Relaxed structures: P63/mmc InSe(0001) on Ia-3 Y2O3(110)

11 cells of InSe(0001) on 2 of Y2O3(110), with [5-4-10] along [001]; the film is strained by +4.6% and −1.9% in the plane and −0.9% along its normal. The learned potential PET-MAD placed the film on the substrate, for up to three pairs of terminations. DFT then relaxed up to 6 Å on each side of the interface, with the rest of the substrate held and the rest of the film rigid, and the same atoms of each slab alone.

The interface (66 In, 120 O, 66 Se and 80 Y atoms), relaxed in r2SCAN+rVV10:
332
Lattice="6.1113 8.6428 0 -12.2227 8.6428 0 0 0 56" pbc="T T F"
O 0.858 4.26 7.051
O -8.394 10.981 7.114
O 0.773 10.981 7.114
O -2.197 12.902 7.051
Y -7.908 8.86 7.24
Y 1.259 8.86 7.24
O -2.515 5.924 7.269
O -6.718 6.985 7.312
O 2.449 6.985 7.312
O -5.571 14.566 7.269
Y 1.542 2.227 7.419
Y -4.557 6.529 7.446
Y 4.61 6.529 7.446
Y -1.514 10.87 7.419
O -0.659 1.963 7.621
Y -1.24 4.171 7.593
O -3.715 10.606 7.621
Y -4.295 12.814 7.593
O -9.955 8.663 7.658
O -0.788 8.663 7.658
Y -7.443 5.346 8.76
Y 1.724 5.346 8.76
O -5.128 5.229 9.037
O -3.915 7.834 8.995
O 5.252 7.834 8.995
O -8.183 13.872 9.037
Y -1.715 7.266 9.07
O -6.97 9.462 9.059
O 2.197 9.462 9.059
Y -7.813 11.641 9.15
Y 1.353 11.641 9.15
Y -4.771 15.909 9.07
O 2.087 3.109 9.336
O -2.564 3.384 9.292
O -0.466 5.402 9.293
O -0.969 11.751 9.336
O -5.62 12.027 9.292
O -3.521 14.044 9.293
Y -1.69 1.26 9.397
Y -4.746 9.903 9.397
O -9.899 8.544 10.707
O -0.732 8.544 10.707
O -7.11 6.441 10.781
O 2.057 6.441 10.781
Y -4.788 6.633 10.827
Y 4.379 6.633 10.827
O -0.462 2.312 10.973
Y -1.515 4.332 11.045
O -3.517 10.955 10.973
Y -4.57 12.975 11.045
O -2.58 6.342 11.108
Y -7.643 8.645 11.059
Y 1.524 8.645 11.059
O -5.636 14.985 11.108
Y -10.487 10.668 11.277
Y -1.32 10.668 11.277
O -8.169 10.855 11.277
O 0.998 10.855 11.277
O -5.371 8.72 11.369
O 3.796 8.72 11.369
O -2.583 3.242 12.746
Y -10.496 7.422 12.667
Y -1.329 7.422 12.667
O -5.638 11.884 12.746
O -0.473 5.26 12.827
O -5.117 5.587 12.754
O -3.529 13.903 12.827
O -8.173 14.229 12.754
Y -1.329 1.361 12.91
Y -7.441 5.683 12.91
Y 1.726 5.683 12.91
Y -4.385 10.004 12.91
O 2.061 3.468 12.992
O -0.994 12.111 12.992
O -8.306 7.841 13.065
O 0.861 7.841 13.065
O -11.361 9.449 13.074
O -2.194 9.449 13.074
Y -4.782 3.381 13.153
Y -7.838 12.024 13.153
Y -1.726 4.462 14.538
O -2.329 6.713 14.543
O -5.25 8.638 14.462
O 3.917 8.638 14.462
Y -4.782 13.105 14.538
O -5.385 15.356 14.543
O -8.44 10.482 14.7
O 0.727 10.482 14.7
Y 1.528 2.161 14.781
Y -4.583 6.482 14.781
Y 4.583 6.482 14.781
Y -1.528 10.803 14.781
O -0.727 2.482 14.862
O -3.782 11.125 14.862
O -6.838 6.251 15.019
O 2.329 6.251 15.019
Y -7.441 8.502 15.024
Y 1.726 8.502 15.024
O -3.917 4.326 15.1
O -6.973 12.969 15.1
Y -1.329 0.94 16.409
Y -4.385 9.583 16.409
O 2.194 3.515 16.488
O -0.862 5.123 16.497
O -0.862 12.158 16.488
O -3.917 13.766 16.497
O -11.228 9.496 16.57
O -2.061 9.496 16.57
Y -1.726 7.282 16.652
O -8.694 7.704 16.735
O 0.473 7.704 16.735
Y -7.838 11.603 16.652
Y 1.329 11.603 16.652
Y -4.782 15.924 16.652
O -4.05 7.377 16.808
O 5.117 7.377 16.808
O -6.584 9.722 16.816
O 2.583 9.722 16.816
Y -7.838 5.542 16.895
Y 1.329 5.542 16.895
O -3.782 4.231 18.204
O -6.838 12.874 18.204
O -0.994 2.119 18.285
Y 1.329 2.301 18.28
O -4.05 10.761 18.285
Y -1.726 10.944 18.28
O -6.584 6.624 18.442
O 2.583 6.624 18.442
Y -1.528 4.321 18.523
Y -7.639 8.643 18.523
Y 1.528 8.643 18.523
Y -4.583 12.964 18.523
O -8.694 10.661 18.605
O 0.473 10.661 18.605
O 0.727 4.412 18.843
Y -4.385 6.342 18.767
O -2.061 6.524 18.761
O -2.329 13.055 18.843
Y -7.441 14.984 18.767
O -5.117 15.167 18.761
Y -4.376 3.116 20.145
Y -7.432 11.757 20.147
O 0.459 7.544 20.212
O -8.709 7.55 20.221
O -11.227 9.891 20.24
O -2.057 9.886 20.235
O -6.579 9.576 20.311
O 2.589 9.578 20.297
Y -1.335 1.37 20.381
Y -7.428 5.674 20.386
Y 1.742 5.669 20.385
Y -4.389 10.005 20.375
O -5.249 5.138 20.549
O -4.048 7.793 20.467
O 5.12 7.796 20.472
O -2.184 3.549 20.577
Y -1.745 7.698 20.602
O -5.235 12.187 20.575
O -8.293 13.782 20.561
Y -4.804 16.345 20.605
O 0.879 4.29 21.967
Y 1.335 8.744 21.991
Y -7.841 8.751 22.011
O -8.478 10.999 21.962
O 0.699 10.994 21.967
O -2.165 12.918 21.97
O -2.337 6.186 22.21
O -5.384 14.819 22.218
Y 1.513 2.141 22.299
Y -4.623 6.497 22.343
O -6.862 6.782 22.338
O 2.309 6.781 22.322
Y -1.539 10.764 22.295
Y 4.543 6.513 22.356
O -0.75 1.936 22.493
O -3.802 10.554 22.488
Y -1.344 4.198 22.608
O -10.026 8.623 22.627
O -0.854 8.62 22.621
Y -4.393 12.823 22.598
O -5.176 5.025 23.817
Y 1.74 5.166 23.817
O 2.263 9.447 23.843
Y -1.298 13.771 23.811
O -6.964 9.459 23.904
O -8.244 13.729 23.881
Y -1.745 7.27 23.993
O -3.828 7.911 23.976
O 5.373 7.956 23.954
Y -7.867 11.611 23.989
Y 1.313 11.565 23.988
Y -4.777 15.9 23.992
O -5.645 11.909 24.133
O -2.58 3.286 24.168
O -0.387 5.615 24.237
Y -4.926 9.811 24.188
Y 4.279 9.856 24.211
O 2.098 3.007 24.258
O -0.941 11.6 24.265
O -3.421 14.229 24.254
Se 0.257 2.239 26.792
Se -2.508 5.43 26.797
Se -1.375 9.319 26.839
Se -4.168 12.474 26.802
Se -6.395 4.678 26.945
Se 1.451 6.203 26.92
Se -9.185 7.788 26.875
Se -6.919 15.624 26.899
Se -5.253 8.592 27.047
Se 2.518 10.164 27.029
Se -8.026 11.692 27.066
In -0.319 4.564 28.023
In 0.801 8.502 28.143
In -9.795 10.06 28.125
In -2.002 11.664 28.079
In -4.721 14.746 28.129
In -4.154 3.893 28.169
In 3.636 5.405 28.18
In -6.997 6.956 28.173
In -3 7.68 28.152
In 4.788 9.287 28.2
In -5.763 10.933 28.223
In -0.292 4.58 30.876
In -3.063 7.723 30.937
In 0.813 8.503 30.939
In -9.746 10.082 30.927
In -1.958 11.642 30.899
In -4.729 14.787 30.929
In -4.179 3.807 30.951
In 3.6 5.367 30.95
In -6.965 6.946 30.956
In 4.714 9.29 30.967
In -5.843 10.871 30.97
Se 0.283 2.275 32.167
Se -6.384 4.632 32.167
Se -2.495 5.418 32.167
Se 1.394 6.203 32.167
Se -9.162 7.775 32.167
Se -5.273 8.56 32.167
Se -1.384 9.346 32.167
Se 2.505 10.132 32.167
Se -8.051 11.703 32.167
Se -4.162 12.489 32.167
Se -6.939 15.632 32.167
Se -4.188 3.772 35.281
Se -0.299 4.558 35.281
Se 3.59 5.343 35.281
Se -6.966 6.915 35.281
Se -3.077 7.7 35.281
Se 0.812 8.486 35.281
Se 4.701 9.272 35.281
Se -9.744 10.057 35.281
Se -5.855 10.843 35.281
Se -1.966 11.629 35.281
Se -4.744 14.772 35.281
In 0.276 2.251 36.516
In -6.391 4.608 36.516
In -2.502 5.393 36.516
In 1.387 6.179 36.516
In -9.169 7.751 36.516
In -5.28 8.536 36.516
In -1.391 9.322 36.516
In 2.498 10.108 36.516
In -8.058 11.679 36.516
In -4.169 12.465 36.516
In -6.946 15.608 36.516
In 0.275 2.254 39.309
In -6.391 4.611 39.309
In -2.502 5.396 39.309
In 1.387 6.182 39.309
In -9.169 7.753 39.309
In -5.28 8.539 39.309
In -1.391 9.325 39.309
In 2.498 10.111 39.309
In -8.058 11.682 39.309
In -4.169 12.468 39.309
In -6.947 15.611 39.309
Se -4.187 3.776 40.545
Se -0.298 4.561 40.545
Se 3.591 5.347 40.545
Se -6.965 6.918 40.545
Se -3.076 7.704 40.545
Se 0.813 8.49 40.545
Se 4.702 9.275 40.545
Se -9.743 10.061 40.545
Se -5.854 10.847 40.545
Se -1.965 11.633 40.545
Se -4.743 14.775 40.545
Se 0.284 2.273 43.658
Se -6.383 4.63 43.658
Se -2.494 5.416 43.658
Se 1.395 6.201 43.658
Se -9.161 7.773 43.658
Se -5.272 8.559 43.658
Se -1.383 9.344 43.658
Se 2.506 10.13 43.658
Se -8.05 11.701 43.658
Se -4.161 12.487 43.658
Se -6.939 15.63 43.658
In -4.18 3.795 44.892
In -0.291 4.581 44.892
In 3.598 5.367 44.892
In -6.958 6.938 44.892
In -3.069 7.724 44.892
In 0.82 8.509 44.892
In 4.709 9.295 44.892
In -9.736 10.081 44.892
In -5.847 10.867 44.892
In -1.958 11.652 44.892
In -4.736 14.795 44.892
In -4.175 3.797 47.685
In -0.286 4.583 47.685
In 3.603 5.369 47.685
In -6.953 6.94 47.685
In -3.064 7.726 47.685
In 0.825 8.512 47.685
In 4.714 9.297 47.685
In -9.731 10.083 47.685
In -5.842 10.869 47.685
In -1.953 11.655 47.685
In -4.731 14.797 47.685
Se 0.285 2.275 48.922
Se -6.381 4.632 48.922
Se -2.493 5.418 48.922
Se 1.397 6.203 48.922
Se -9.159 7.775 48.922
Se -5.27 8.56 48.922
Se -1.381 9.346 48.922
Se 2.508 10.132 48.922
Se -8.048 11.703 48.922
Se -4.159 12.489 48.922
Se -6.937 15.632 48.922

The strained slab of P63/mmc InSe(0001) alone (66 In and 66 Se atoms), relaxed in r2SCAN+rVV10:
132
Lattice="6.1113 8.6428 0 -12.2227 8.6428 0 0 0 35.84" pbc="T T F"
Se 0.279 2.283 6.908
Se -6.39 4.639 6.91
Se -2.5 5.425 6.909
Se 1.39 6.211 6.907
Se -9.167 7.782 6.91
Se -5.277 8.569 6.909
Se -1.389 9.352 6.91
Se 2.5 10.14 6.909
Se -8.056 11.712 6.909
Se -4.166 12.496 6.908
Se -6.945 15.639 6.91
In -4.185 3.806 8.148
In -0.295 4.591 8.148
In 3.594 5.377 8.148
In -6.961 6.949 8.147
In -3.073 7.733 8.148
In 0.817 8.519 8.148
In 4.705 9.305 8.148
In -9.74 10.091 8.148
In -5.851 10.877 8.147
In -1.962 11.661 8.148
In -4.74 14.805 8.148
In -4.194 3.793 10.945
In -0.305 4.579 10.946
In 3.585 5.365 10.945
In -6.972 6.936 10.945
In -3.083 7.722 10.945
In 0.807 8.507 10.945
In 4.695 9.293 10.945
In -9.75 10.079 10.945
In -5.86 10.865 10.945
In -1.971 11.65 10.945
In -4.749 14.793 10.944
Se 0.269 2.274 12.178
Se -6.398 4.631 12.178
Se -2.509 5.417 12.178
Se 1.38 6.202 12.178
Se -9.176 7.774 12.178
Se -5.287 8.559 12.178
Se -1.398 9.345 12.178
Se 2.491 10.131 12.178
Se -8.065 11.702 12.178
Se -4.176 12.488 12.178
Se -6.954 15.631 12.178
Se -4.203 3.771 15.292
Se -0.314 4.557 15.292
Se 3.576 5.342 15.292
Se -6.98 6.914 15.292
Se -3.091 7.699 15.292
Se 0.798 8.485 15.292
Se 4.687 9.271 15.292
Se -9.758 10.057 15.292
Se -5.869 10.842 15.292
Se -1.98 11.628 15.292
Se -4.758 14.771 15.292
In 0.262 2.25 16.526
In -6.405 4.607 16.526
In -2.516 5.393 16.526
In 1.373 6.178 16.526
In -9.183 7.75 16.526
In -5.294 8.535 16.526
In -1.405 9.321 16.526
In 2.484 10.107 16.526
In -8.072 11.678 16.526
In -4.183 12.464 16.526
In -6.961 15.607 16.526
In 0.261 2.253 19.32
In -6.406 4.61 19.32
In -2.517 5.396 19.32
In 1.372 6.181 19.32
In -9.184 7.753 19.32
In -5.295 8.538 19.32
In -1.406 9.324 19.32
In 2.483 10.11 19.32
In -8.073 11.681 19.32
In -4.184 12.467 19.32
In -6.962 15.61 19.32
Se -4.201 3.775 20.556
Se -0.312 4.56 20.556
Se 3.577 5.346 20.556
Se -6.979 6.918 20.556
Se -3.09 7.703 20.556
Se 0.799 8.489 20.556
Se 4.688 9.275 20.556
Se -9.757 10.06 20.556
Se -5.868 10.846 20.556
Se -1.979 11.632 20.556
Se -4.757 14.775 20.556
Se 0.27 2.272 23.668
Se -6.397 4.629 23.668
Se -2.508 5.415 23.668
Se 1.381 6.2 23.668
Se -9.175 7.772 23.668
Se -5.286 8.558 23.668
Se -1.397 9.343 23.668
Se 2.492 10.129 23.668
Se -8.064 11.7 23.668
Se -4.175 12.486 23.668
Se -6.953 15.629 23.668
In -4.195 3.794 24.903
In -0.306 4.58 24.903
In 3.583 5.366 24.903
In -6.973 6.937 24.903
In -3.083 7.723 24.903
In 0.806 8.508 24.903
In 4.695 9.294 24.903
In -9.75 10.08 24.903
In -5.861 10.866 24.903
In -1.972 11.651 24.903
In -4.75 14.794 24.903
In -4.19 3.797 27.696
In -0.301 4.582 27.696
In 3.588 5.368 27.696
In -6.968 6.939 27.696
In -3.079 7.725 27.696
In 0.81 8.511 27.696
In 4.699 9.296 27.696
In -9.746 10.082 27.696
In -5.857 10.868 27.696
In -1.968 11.654 27.696
In -4.745 14.796 27.696
Se 0.271 2.274 28.933
Se -6.396 4.631 28.933
Se -2.507 5.417 28.933
Se 1.382 6.202 28.933
Se -9.174 7.774 28.933
Se -5.285 8.559 28.933
Se -1.396 9.345 28.933
Se 2.493 10.131 28.933
Se -8.063 11.702 28.933
Se -4.174 12.488 28.933
Se -6.951 15.631 28.933
